Relaxed structures from a DFT study of these cases:
- a 2-atom Mo cluster on bare α-Al2O3(0001)
- a single Mo adatom on bare α-Al2O3(0001)
- a 3-atom Mo cluster on bare α-Al2O3(0001)
- a 4-atom Mo cluster on bare α-Al2O3(0001)
- a 5-atom Mo cluster on bare α-Al2O3(0001)
- a 6-atom Mo cluster on bare α-Al2O3(0001)

They can include metastable forms and reference structures, such as a clean host or a free molecule. Learned potentials proposed many of the starting structures, and made any amorphous part.

A slab (Al56Mo6O84, net moment 2 μB), relaxed in r2SCAN+rVV10 with the first 35 atoms held:
146
Lattice="12.5758 0 0 -6.2879 10.891 0 0 0 25.3" pbc="T T F"
Al 0.001 0 2
Al 8.085 1.556 2
Al 3.594 3.112 2
Al -0.897 4.668 2
Al 7.187 6.224 2
Al 2.696 7.78 2
Al -1.796 9.336 2
O 11.002 0.59 2.137
O 1.299 1.069 2.137
O 3.871 1.453 2.137
O 6.511 2.146 2.137
O 9.383 2.625 2.137
O -0.621 3.009 2.137
O 2.019 3.702 2.137
O 4.892 4.181 2.137
O 7.464 4.565 2.137
O -2.472 5.258 2.137
O 0.401 5.737 2.137
O 2.972 6.121 2.137
O 5.612 6.814 2.137
O -4.091 7.293 2.137
O -1.519 7.677 2.137
O 1.121 8.369 2.137
O 3.994 8.848 2.137
O 6.565 9.233 2.137
O -3.37 9.925 2.137
O -0.498 10.404 2.137
O 2.074 10.789 2.137
Al 5.39 1.038 3.002
Al 0.899 2.593 3.002
Al 8.984 4.149 3.002
Al 4.492 5.705 3.002
Al 0.001 7.261 3.002
Al -4.49 8.817 3.002
Al 3.594 10.373 3.002
Al 2.695 0.518 3.278
Al 10.778 2.074 3.286
Al 6.292 3.632 3.285
Al 1.798 5.182 3.277
Al -2.7 6.742 3.284
Al 5.394 8.296 3.285
Al 0.901 9.86 3.285
O 4.276 0.062 4.273
O 6.795 0.56 4.287
O 9.589 0.926 4.289
O -0.224 1.619 4.28
O 2.292 2.115 4.259
O 5.112 2.49 4.261
O 7.872 3.176 4.284
O 10.374 3.669 4.274
O 0.6 4.058 4.282
O 3.382 4.738 4.266
O 5.898 5.228 4.286
O 8.694 5.604 4.284
O -1.113 6.284 4.28
O 1.401 6.798 4.286
O 4.217 7.157 4.276
O 6.979 7.845 4.283
O -3.075 8.338 4.292
O -0.284 8.71 4.288
O 2.463 9.382 4.305
O 4.989 9.889 4.292
O -4.782 10.259 4.279
Al 3.599 3.113 5.118
Al 8.085 1.564 5.192
Al -0.928 4.653 5.177
Al 7.19 6.226 5.189
Al 2.732 7.761 5.172
Al -1.788 9.355 5.181
Al 6.281 10.887 5.177
Al -0.013 7.262 5.516
Al 5.415 1.047 5.612
Al 0.877 2.595 5.601
Al 8.971 4.147 5.599
Al 4.519 5.699 5.621
Al -4.496 8.801 5.587
Al 3.581 10.377 5.604
O 1.104 0.945 6.425
O 3.872 1.68 6.404
O 2.213 3.598 6.404
O 2.966 6.341 6.436
O 8.356 0.098 6.495
O 11.176 0.479 6.489
O 6.692 2.056 6.479
O 9.198 2.536 6.499
O -0.624 3.245 6.463
O 4.709 4.059 6.46
O 7.465 4.773 6.497
O -2.304 5.142 6.474
O 0.224 5.682 6.484
O 5.809 6.714 6.463
O 8.307 7.2 6.491
O -1.468 7.865 6.52
O 3.78 8.746 6.482
O 6.601 9.441 6.526
O -3.196 9.816 6.465
O -0.703 10.309 6.471
O 1.189 8.181 6.629
Al 2.696 0.553 7.284
Al 1.816 5.154 7.317
Al 10.8 2.086 7.508
Al 6.266 3.638 7.496
Al -2.706 6.734 7.504
Al 5.391 8.285 7.497
Al 0.872 9.902 7.544
Al 3.595 3.099 7.668
Al 0.005 0.051 7.781
Al 8.059 1.569 7.779
Al -0.89 4.65 7.777
Al 7.146 6.208 7.782
Al 2.733 7.751 7.801
Al -1.803 9.395 7.786
Al 0.014 7.318 8.234
O 2.384 2.002 8.458
O 3.234 4.679 8.536
O 4.067 0.084 8.581
O 6.935 0.477 8.631
O 9.599 1.146 8.633
O -0.353 1.583 8.611
O 0.677 4.205 8.565
O 5.999 5.115 8.629
O 8.691 5.811 8.641
O -1.259 6.211 8.573
O 4.246 7.326 8.594
O -2.926 8.261 8.61
O -0.301 8.957 8.641
O 2.306 9.293 8.64
O 5.18 9.8 8.633
O 5.068 2.647 8.657
O 7.661 3.095 8.654
O -2.019 3.573 8.653
O 1.566 6.603 8.659
O 6.78 7.741 8.655
O -4.726 10.511 8.691
Al 8.974 4.153 8.793
Al -4.506 8.812 8.796
Al 3.596 10.378 8.793
Al 5.442 0.968 9.339
Al 0.877 2.607 9.334
Al 4.528 5.768 9.313
Mo 2.805 0.883 10.251
Mo 2.081 5.041 10.275
Mo 4.452 3.057 10.727
Mo 2.384 2.948 11.8
Mo 4.448 1.089 11.906
Mo 3.497 5.287 11.865

A slab (Al56Mo6O84), relaxed in r2SCAN+rVV10 with the first 35 atoms held:
146
Lattice="12.5758 0 0 -6.2879 10.891 0 0 0 25.3" pbc="T T F"
Al 0.001 0 2
Al 8.085 1.556 2
Al 3.594 3.112 2
Al -0.897 4.668 2
Al 7.187 6.224 2
Al 2.696 7.78 2
Al -1.796 9.336 2
O 11.002 0.59 2.137
O 1.299 1.069 2.137
O 3.871 1.453 2.137
O 6.511 2.146 2.137
O 9.383 2.625 2.137
O -0.621 3.009 2.137
O 2.019 3.702 2.137
O 4.892 4.181 2.137
O 7.464 4.565 2.137
O -2.472 5.258 2.137
O 0.401 5.737 2.137
O 2.972 6.121 2.137
O 5.612 6.814 2.137
O -4.091 7.293 2.137
O -1.519 7.677 2.137
O 1.121 8.369 2.137
O 3.994 8.848 2.137
O 6.565 9.233 2.137
O -3.37 9.925 2.137
O -0.498 10.404 2.137
O 2.074 10.789 2.137
Al 5.39 1.038 3.002
Al 0.899 2.593 3.002
Al 8.984 4.149 3.002
Al 4.492 5.705 3.002
Al 0.001 7.261 3.002
Al -4.49 8.817 3.002
Al 3.594 10.373 3.002
Al 2.692 0.52 3.278
Al 10.779 2.076 3.286
Al 6.294 3.628 3.283
Al 1.792 5.187 3.288
Al -2.693 6.738 3.285
Al 5.393 8.301 3.28
Al 0.902 9.856 3.286
O 4.291 0.06 4.283
O 6.785 0.569 4.284
O 9.597 0.936 4.281
O -0.216 1.626 4.261
O 2.309 2.117 4.279
O 5.093 2.503 4.292
O 7.861 3.163 4.289
O 10.382 3.674 4.282
O 0.612 4.049 4.288
O 3.377 4.737 4.287
O 5.894 5.228 4.276
O 8.702 5.59 4.272
O -1.102 6.291 4.29
O 1.422 6.784 4.308
O 4.193 7.15 4.287
O 6.966 7.825 4.282
O -3.089 8.327 4.275
O -0.281 8.728 4.306
O 2.475 9.406 4.274
O 4.989 9.894 4.266
O -4.771 10.262 4.258
Al 0 0.004 5.123
Al 8.097 1.548 5.197
Al 3.572 3.125 5.194
Al -0.903 4.666 5.193
Al 7.212 6.201 5.178
Al 2.696 7.822 5.183
Al -1.811 9.318 5.179
Al 5.401 1.049 5.528
Al 4.497 5.699 5.518
Al 0.881 2.607 5.616
Al 8.989 4.139 5.601
Al 0.011 7.255 5.611
Al -4.489 8.792 5.602
Al 3.593 10.394 5.625
O 1.105 0.955 6.405
O 3.812 8.732 6.441
O 6.558 9.451 6.404
O -3.168 9.811 6.418
O 8.357 0.115 6.452
O 11.206 0.49 6.457
O 3.897 1.641 6.482
O 6.638 2.016 6.522
O 9.193 2.522 6.486
O -0.633 3.209 6.479
O 2.21 3.568 6.474
O 4.699 4.14 6.513
O 7.474 4.767 6.471
O -2.299 5.145 6.493
O 0.232 5.633 6.496
O 5.748 6.688 6.484
O 8.289 7.166 6.457
O -1.503 7.905 6.487
O 1.321 8.246 6.494
O 3.097 6.279 6.628
O -0.699 10.416 6.604
Al 2.656 0.492 7.301
Al 5.412 8.329 7.333
Al 10.791 2.047 7.499
Al 6.295 3.634 7.528
Al -2.712 6.75 7.506
Al 0.95 9.861 7.539
Al 1.77 5.14 7.553
Al 0.007 0.002 7.676
Al 8.137 1.527 7.8
Al 3.543 3.082 7.814
Al -0.891 4.637 7.779
Al 7.202 6.236 7.775
Al 2.714 7.829 7.819
Al -1.848 9.308 7.806
Al 4.44 5.691 8.239
Al 5.42 0.995 8.296
O 5.12 9.782 8.549
O -4.723 10.398 8.462
O 6.992 0.444 8.641
O 9.654 1.088 8.605
O 2.375 1.929 8.582
O 5.094 2.65 8.578
O 7.7 3.073 8.63
O 0.613 4.201 8.632
O 3.176 4.605 8.649
O 6.034 5.144 8.58
O 8.701 5.797 8.649
O -1.295 6.185 8.628
O 1.583 6.686 8.647
O 6.807 7.814 8.551
O -2.989 8.226 8.614
O -0.29 8.913 8.632
O 2.344 9.349 8.623
O -0.337 1.49 8.672
O -2.013 3.533 8.65
O 4.285 7.385 8.67
O -2.255 10.89 8.657
Al 8.992 4.14 8.808
Al 0 7.257 8.808
Al 0.911 2.655 9.348
Al -4.495 8.794 9.312
Al 3.543 10.405 9.344
Mo 2.377 0.437 10.27
Mo 5.396 8.607 10.314
Mo -0.34 0.661 10.764
Mo 4.429 9.807 11.82
Mo -5.355 9.874 11.755
Mo 1.385 1.776 11.896

A slab (Al56Mo6O84, net moment 2 μB), relaxed in r2SCAN+rVV10 with the first 35 atoms held:
146
Lattice="12.5758 0 0 -6.2879 10.891 0 0 0 25.3" pbc="T T F"
Al 0.001 0 2
Al 8.085 1.556 2
Al 3.594 3.112 2
Al -0.897 4.668 2
Al 7.187 6.224 2
Al 2.696 7.78 2
Al -1.796 9.336 2
O 11.002 0.59 2.137
O 1.299 1.069 2.137
O 3.871 1.453 2.137
O 6.511 2.146 2.137
O 9.383 2.625 2.137
O -0.621 3.009 2.137
O 2.019 3.702 2.137
O 4.892 4.181 2.137
O 7.464 4.565 2.137
O -2.472 5.258 2.137
O 0.401 5.737 2.137
O 2.972 6.121 2.137
O 5.612 6.814 2.137
O -4.091 7.293 2.137
O -1.519 7.677 2.137
O 1.121 8.369 2.137
O 3.994 8.848 2.137
O 6.565 9.233 2.137
O -3.37 9.925 2.137
O -0.498 10.404 2.137
O 2.074 10.789 2.137
Al 5.39 1.038 3.002
Al 0.899 2.593 3.002
Al 8.984 4.149 3.002
Al 4.492 5.705 3.002
Al 0.001 7.261 3.002
Al -4.49 8.817 3.002
Al 3.594 10.373 3.002
Al 2.696 0.52 3.286
Al 10.78 2.072 3.279
Al 6.29 3.631 3.286
Al 1.8 5.189 3.279
Al -2.696 6.743 3.28
Al 5.39 8.298 3.287
Al 0.898 9.853 3.287
O 4.276 0.06 4.292
O 6.794 0.558 4.292
O 9.593 0.926 4.283
O -0.213 1.611 4.279
O 2.304 2.112 4.285
O 5.103 2.489 4.289
O 7.864 3.174 4.283
O 10.378 3.667 4.258
O 0.619 4.042 4.258
O 3.385 4.733 4.281
O 5.89 5.23 4.282
O 8.689 5.605 4.278
O -1.113 6.295 4.259
O 1.407 6.788 4.28
O 4.204 7.161 4.287
O 6.969 7.841 4.287
O -3.095 8.344 4.283
O -0.285 8.717 4.286
O 2.482 9.401 4.285
O 4.997 9.895 4.288
O -4.776 10.266 4.284
Al -0.897 4.669 5.098
Al 8.087 1.556 5.181
Al 3.596 3.115 5.18
Al 7.181 6.219 5.18
Al 2.693 7.786 5.183
Al -1.798 9.332 5.184
Al -6.279 10.889 5.18
Al 5.39 1.036 5.594
Al 0.912 2.586 5.6
Al 8.97 4.149 5.601
Al 4.499 5.708 5.581
Al 0.003 7.273 5.605
Al -4.497 8.821 5.58
Al 3.591 10.364 5.579
O 9.197 2.508 6.445
O -0.624 3.22 6.409
O 2.213 3.6 6.45
O -2.285 5.161 6.408
O 0.223 5.624 6.417
O 8.399 0.097 6.524
O 11.17 0.478 6.486
O 1.101 0.965 6.481
O 3.88 1.659 6.492
O 6.686 2.031 6.491
O 4.707 4.104 6.505
O 7.466 4.79 6.472
O 2.985 6.329 6.485
O 5.78 6.699 6.491
O 8.3 7.204 6.486
O -1.527 7.89 6.457
O 1.31 8.255 6.479
O 3.807 8.761 6.494
O 6.579 9.44 6.492
O -3.215 9.798 6.516
O -0.683 10.307 6.495
Al 10.783 2.081 7.369
Al 1.799 5.193 7.396
Al -2.698 6.73 7.402
Al 2.684 0.532 7.498
Al 6.306 3.637 7.494
Al 5.387 8.299 7.487
Al 0.892 9.835 7.503
Al -0.897 4.669 7.604
Al 0.003 0.033 7.778
Al 8.095 1.586 7.777
Al 3.569 3.11 7.771
Al 7.21 6.206 7.775
Al 2.659 7.766 7.783
Al -1.78 9.31 7.778
O -2.054 3.571 8.481
O 0.636 4.215 8.513
O -1.279 6.193 8.529
O 6.974 0.455 8.635
O -0.413 1.589 8.638
O 2.44 2.014 8.622
O 5.106 2.7 8.63
O 7.713 3.114 8.612
O 3.163 4.644 8.644
O 6.078 5.118 8.648
O 8.757 5.783 8.623
O 1.516 6.636 8.633
O 4.199 7.359 8.626
O 6.797 7.744 8.623
O -0.269 8.878 8.626
O 5.164 9.802 8.623
O -2.195 10.849 8.633
Al 5.39 1.038 8.747
O 9.635 1.183 8.673
Al 4.492 5.698 8.717
O -2.903 8.19 8.663
Al -4.482 8.823 8.702
O 2.288 9.293 8.652
Al 3.579 10.383 8.699
O -4.777 10.488 8.651
Al 0.922 2.567 9.195
Al 8.951 4.151 9.206
Al -0.004 7.278 9.195
Mo -1.488 3.096 10.5
Mo 0.436 4.881 10.553
Mo -1.877 5.806 10.635
Mo 0.028 3.511 12.444
Mo 10.091 4.212 12.39
Mo -0.727 5.723 12.808

A slab (Al56Mo6O84, net moment 2 μB), relaxed in r2SCAN+rVV10 with the first 35 atoms held:
146
Lattice="12.5758 0 0 -6.2879 10.891 0 0 0 25.3" pbc="T T F"
Al 0.001 0 2
Al 8.085 1.556 2
Al 3.594 3.112 2
Al -0.897 4.668 2
Al 7.187 6.224 2
Al 2.696 7.78 2
Al -1.796 9.336 2
O 11.002 0.59 2.137
O 1.299 1.069 2.137
O 3.871 1.453 2.137
O 6.511 2.146 2.137
O 9.383 2.625 2.137
O -0.621 3.009 2.137
O 2.019 3.702 2.137
O 4.892 4.181 2.137
O 7.464 4.565 2.137
O -2.472 5.258 2.137
O 0.401 5.737 2.137
O 2.972 6.121 2.137
O 5.612 6.814 2.137
O -4.091 7.293 2.137
O -1.519 7.677 2.137
O 1.121 8.369 2.137
O 3.994 8.848 2.137
O 6.565 9.233 2.137
O -3.37 9.925 2.137
O -0.498 10.404 2.137
O 2.074 10.789 2.137
Al 5.39 1.038 3.002
Al 0.899 2.593 3.002
Al 8.984 4.149 3.002
Al 4.492 5.705 3.002
Al 0.001 7.261 3.002
Al -4.49 8.817 3.002
Al 3.594 10.373 3.002
Al 2.694 0.518 3.279
Al 10.778 2.074 3.286
Al 6.292 3.632 3.285
Al 1.798 5.182 3.278
Al -2.701 6.743 3.284
Al 5.394 8.296 3.285
Al 0.901 9.86 3.286
O 4.277 0.063 4.272
O 6.795 0.56 4.288
O 9.588 0.926 4.289
O -0.224 1.619 4.28
O 2.292 2.115 4.26
O 5.113 2.491 4.262
O 7.872 3.176 4.284
O 10.374 3.668 4.274
O 0.601 4.058 4.282
O 3.381 4.739 4.267
O 5.898 5.228 4.287
O 8.694 5.602 4.283
O -1.113 6.284 4.28
O 1.401 6.798 4.287
O 4.217 7.157 4.277
O 6.979 7.844 4.282
O -3.074 8.337 4.292
O -0.284 8.71 4.289
O 2.462 9.382 4.306
O 4.988 9.889 4.291
O -4.781 10.259 4.278
Al 3.6 3.113 5.117
Al 8.085 1.564 5.193
Al -0.929 4.653 5.177
Al 7.192 6.226 5.189
Al 2.732 7.761 5.173
Al -1.789 9.357 5.179
Al 6.281 10.884 5.176
Al -0.014 7.262 5.515
Al 5.416 1.047 5.61
Al 0.876 2.594 5.6
Al 8.97 4.147 5.597
Al 4.521 5.701 5.621
Al -4.497 8.8 5.592
Al 3.581 10.377 5.603
O 1.105 0.944 6.423
O 3.873 1.68 6.403
O 2.213 3.598 6.403
O 2.967 6.341 6.437
O 8.356 0.098 6.495
O 11.174 0.48 6.488
O 6.691 2.056 6.479
O 9.198 2.536 6.498
O -0.625 3.245 6.462
O 4.71 4.059 6.46
O 7.467 4.773 6.497
O -2.305 5.142 6.473
O 0.224 5.683 6.484
O 5.811 6.717 6.464
O 8.307 7.195 6.486
O -1.469 7.864 6.521
O 3.779 8.746 6.483
O 6.596 9.445 6.519
O -3.193 9.817 6.461
O -0.703 10.309 6.47
O 1.188 8.18 6.63
Al 2.698 0.551 7.278
Al 1.816 5.154 7.317
Al 10.799 2.085 7.506
Al 6.268 3.642 7.495
Al -2.708 6.734 7.503
Al 5.395 8.287 7.497
Al 0.871 9.902 7.545
Al 3.596 3.099 7.667
Al 0.006 0.049 7.777
Al 8.058 1.569 7.779
Al -0.891 4.651 7.776
Al 7.149 6.213 7.781
Al 2.736 7.75 7.803
Al -1.805 9.392 7.783
Al 0.016 7.318 8.228
O 2.383 2 8.455
O 3.234 4.676 8.537
O 4.065 0.082 8.58
O 6.934 0.477 8.631
O 9.598 1.147 8.633
O -0.355 1.58 8.608
O 0.676 4.205 8.564
O 6.002 5.118 8.628
O 8.692 5.812 8.642
O -1.258 6.212 8.572
O 4.25 7.326 8.596
O -2.929 8.262 8.61
O -0.303 8.956 8.64
O 2.307 9.292 8.641
O 5.181 9.801 8.633
O 5.068 2.647 8.658
O 7.661 3.095 8.653
O -2.019 3.573 8.652
O 1.567 6.602 8.66
O 6.788 7.748 8.656
O -4.727 10.51 8.691
Al 8.974 4.153 8.786
Al 3.596 10.379 8.787
Al -4.5 8.815 8.858
Al 5.441 0.969 9.335
Al 0.872 2.607 9.328
Al 4.53 5.766 9.314
Mo 2.792 0.88 10.241
Mo 2.077 5.037 10.274
Mo 4.446 3.052 10.726
Mo 2.377 2.929 11.79
Mo 4.445 1.083 11.903
Mo 3.497 5.276 11.863

A slab (Al56Mo6O84), relaxed in PBEsol with the first 35 atoms held:
146
Lattice="12.5758 0 0 -6.2879 10.891 0 0 0 25.3" pbc="T T F"
Al 0.001 0 2
Al 8.085 1.556 2
Al 3.594 3.112 2
Al -0.897 4.668 2
Al 7.187 6.224 2
Al 2.696 7.78 2
Al -1.796 9.336 2
O 11.002 0.59 2.137
O 1.299 1.069 2.137
O 3.871 1.453 2.137
O 6.511 2.146 2.137
O 9.383 2.625 2.137
O -0.621 3.009 2.137
O 2.019 3.702 2.137
O 4.892 4.181 2.137
O 7.464 4.565 2.137
O -2.472 5.258 2.137
O 0.401 5.737 2.137
O 2.972 6.121 2.137
O 5.612 6.814 2.137
O -4.091 7.293 2.137
O -1.519 7.677 2.137
O 1.121 8.369 2.137
O 3.994 8.848 2.137
O 6.565 9.233 2.137
O -3.37 9.925 2.137
O -0.498 10.404 2.137
O 2.074 10.789 2.137
Al 5.39 1.038 3.002
Al 0.899 2.593 3.002
Al 8.984 4.149 3.002
Al 4.492 5.705 3.002
Al 0.001 7.261 3.002
Al -4.49 8.817 3.002
Al 3.594 10.373 3.002
Al 2.692 0.52 3.29
Al 10.778 2.076 3.298
Al 6.294 3.628 3.294
Al 1.792 5.187 3.299
Al -2.693 6.738 3.296
Al 5.393 8.301 3.292
Al 0.902 9.856 3.297
O 4.289 0.061 4.292
O 6.784 0.566 4.293
O 9.597 0.937 4.292
O -0.216 1.629 4.271
O 2.309 2.115 4.289
O 5.094 2.504 4.3
O 7.861 3.164 4.3
O 10.381 3.672 4.291
O 0.615 4.051 4.297
O 3.376 4.74 4.296
O 5.894 5.226 4.286
O 8.704 5.589 4.28
O -1.104 6.292 4.3
O 1.421 6.783 4.318
O 4.196 7.151 4.295
O 6.964 7.825 4.291
O -3.091 8.325 4.283
O -0.279 8.729 4.316
O 2.474 9.408 4.286
O 4.986 9.892 4.275
O -4.77 10.262 4.268
Al -0.002 0.004 5.134
Al 8.094 1.548 5.213
Al 3.572 3.127 5.206
Al -0.903 4.665 5.205
Al 7.214 6.2 5.191
Al 2.698 7.82 5.199
Al -1.812 9.317 5.191
Al 5.401 1.05 5.54
Al 4.498 5.7 5.531
Al 0.882 2.609 5.63
Al 8.988 4.138 5.612
Al 0.012 7.256 5.624
Al -4.492 8.791 5.617
Al 3.592 10.394 5.64
O 1.108 0.956 6.425
O 6.556 9.453 6.421
O -3.168 9.81 6.433
O 8.354 0.115 6.473
O 11.206 0.495 6.471
O 3.898 1.641 6.503
O 6.639 2.017 6.537
O 9.194 2.523 6.511
O -0.634 3.213 6.492
O 2.213 3.569 6.495
O 4.701 4.138 6.531
O 7.476 4.763 6.493
O -2.302 5.144 6.513
O 0.235 5.636 6.516
O 5.748 6.686 6.507
O 8.287 7.163 6.472
O -1.502 7.904 6.503
O 1.319 8.249 6.516
O 3.813 8.733 6.462
O 3.098 6.284 6.645
O -0.705 10.422 6.632
Al 2.659 0.49 7.319
Al 5.417 8.33 7.364
Al 10.788 2.048 7.52
Al -2.712 6.747 7.528
Al 6.296 3.631 7.556
Al 1.775 5.145 7.578
Al 0.948 9.862 7.569
Al 0.006 0.007 7.7
Al 8.133 1.52 7.832
Al 3.548 3.089 7.838
Al -0.885 4.634 7.803
Al 7.203 6.238 7.802
Al 2.721 7.836 7.848
Al -1.857 9.305 7.834
Al 5.408 0.988 8.301
Al 4.449 5.698 8.252
O -4.729 10.383 8.489
O 9.655 1.087 8.646
O 2.383 1.935 8.625
O 5.096 2.649 8.612
O 6.04 5.138 8.616
O 6.81 7.816 8.59
O -2.985 8.21 8.639
O 5.125 9.794 8.576
O 6.985 0.44 8.679
O -0.344 1.507 8.684
O 7.69 3.066 8.667
O -2.003 3.526 8.683
O 0.62 4.212 8.666
O 3.179 4.611 8.684
O 8.702 5.806 8.685
O -1.302 6.178 8.657
O 1.595 6.684 8.679
O 4.296 7.395 8.705
O -0.294 8.924 8.664
O 2.338 9.351 8.661
O -2.28 10.887 8.692
Al 8.993 4.138 8.78
Al 0.001 7.257 8.793
Al 0.916 2.666 9.397
Al -4.472 8.757 9.408
Al 3.544 10.398 9.397
Mo 2.301 0.398 10.228
Mo 5.426 8.657 10.316
Mo -0.386 0.786 10.768
Mo -5.377 9.988 11.734
Mo 4.488 9.866 11.859
Mo 1.375 1.749 11.951

A slab (Al56Mo6O84), relaxed in rev-vdW-DF2 with the first 35 atoms held:
146
Lattice="12.5758 0 0 -6.2879 10.891 0 0 0 25.3" pbc="T T F"
Al 0.001 0 2
Al 8.085 1.556 2
Al 3.594 3.112 2
Al -0.897 4.668 2
Al 7.187 6.224 2
Al 2.696 7.78 2
Al -1.796 9.336 2
O 11.002 0.59 2.137
O 1.299 1.069 2.137
O 3.871 1.453 2.137
O 6.511 2.146 2.137
O 9.383 2.625 2.137
O -0.621 3.009 2.137
O 2.019 3.702 2.137
O 4.892 4.181 2.137
O 7.464 4.565 2.137
O -2.472 5.258 2.137
O 0.401 5.737 2.137
O 2.972 6.121 2.137
O 5.612 6.814 2.137
O -4.091 7.293 2.137
O -1.519 7.677 2.137
O 1.121 8.369 2.137
O 3.994 8.848 2.137
O 6.565 9.233 2.137
O -3.37 9.925 2.137
O -0.498 10.404 2.137
O 2.074 10.789 2.137
Al 5.39 1.038 3.002
Al 0.899 2.593 3.002
Al 8.984 4.149 3.002
Al 4.492 5.705 3.002
Al 0.001 7.261 3.002
Al -4.49 8.817 3.002
Al 3.594 10.373 3.002
Al 2.696 0.519 3.298
Al 10.778 2.076 3.303
Al 6.292 3.626 3.303
Al 1.792 5.186 3.306
Al -2.692 6.74 3.305
Al 5.393 8.3 3.298
Al 0.899 9.857 3.304
O 4.284 0.065 4.3
O 6.785 0.564 4.301
O 9.595 0.939 4.301
O -0.22 1.627 4.282
O 2.302 2.114 4.294
O 5.098 2.503 4.312
O 7.865 3.172 4.301
O 10.383 3.672 4.301
O 0.612 4.05 4.306
O 3.376 4.735 4.309
O 5.894 5.226 4.299
O 8.705 5.595 4.292
O -1.105 6.286 4.306
O 1.424 6.775 4.326
O 4.196 7.15 4.307
O 6.964 7.827 4.301
O -3.086 8.33 4.298
O -0.275 8.716 4.312
O 2.473 9.408 4.294
O 4.987 9.892 4.285
O -4.771 10.264 4.28
Al -0.003 0.004 5.146
Al 8.084 1.557 5.209
Al 3.573 3.111 5.207
Al -0.904 4.665 5.215
Al 7.213 6.204 5.201
Al 2.696 7.818 5.202
Al -1.79 9.329 5.202
Al 5.405 1.04 5.612
Al 0.878 2.611 5.641
Al 8.991 4.141 5.627
Al 4.497 5.693 5.554
Al 0.006 7.249 5.636
Al -4.483 8.796 5.629
Al 3.586 10.396 5.65
O 6.559 9.453 6.444
O 8.343 0.114 6.49
O 11.199 0.493 6.494
O 1.102 0.961 6.451
O 3.877 1.655 6.512
O 6.674 2.039 6.53
O 9.201 2.525 6.524
O -0.637 3.208 6.516
O 2.204 3.574 6.51
O 7.475 4.767 6.508
O -2.3 5.146 6.532
O 0.233 5.63 6.53
O 5.75 6.691 6.524
O 8.287 7.169 6.495
O -1.51 7.884 6.519
O 1.317 8.241 6.521
O 3.811 8.733 6.478
O -3.169 9.821 6.464
O 4.705 4.123 6.556
O -0.697 10.338 6.575
O 3.093 6.277 6.669
Al 2.661 0.503 7.336
Al 5.412 8.331 7.376
Al 10.78 2.05 7.536
Al 6.301 3.628 7.544
Al -2.709 6.75 7.542
Al 0.918 9.858 7.542
Al 1.767 5.144 7.588
Al 0.005 0.008 7.723
Al 8.117 1.531 7.817
Al 3.544 3.08 7.835
Al -0.894 4.637 7.823
Al 7.2 6.241 7.82
Al -1.843 9.31 7.827
Al 2.706 7.834 7.857
Al 4.439 5.695 8.33
O -4.728 10.389 8.527
O 6.039 5.136 8.638
O 6.805 7.818 8.625
O 5.11 9.797 8.598
O 6.984 0.441 8.712
O 9.634 1.094 8.663
O -0.347 1.503 8.724
O 2.388 1.934 8.658
O 5.086 2.676 8.678
O 7.683 3.064 8.696
O -2.014 3.531 8.715
O 0.612 4.211 8.688
O 3.17 4.597 8.709
O 8.697 5.804 8.713
O -1.3 6.18 8.691
O 1.584 6.686 8.707
O 4.281 7.399 8.735
O -2.976 8.222 8.658
O -0.297 8.927 8.694
O 2.316 9.355 8.661
Al 5.402 1.02 8.799
O -2.264 10.872 8.763
Al 8.984 4.138 8.873
Al -0.006 7.262 8.883
Al 0.914 2.67 9.419
Al -4.466 8.76 9.421
Al 3.518 10.4 9.395
Mo 2.282 0.399 10.301
Mo 5.406 8.666 10.36
Mo -0.411 0.786 10.832
Mo -5.402 9.979 11.815
Mo 4.423 9.862 11.897
Mo 1.386 1.774 12.001
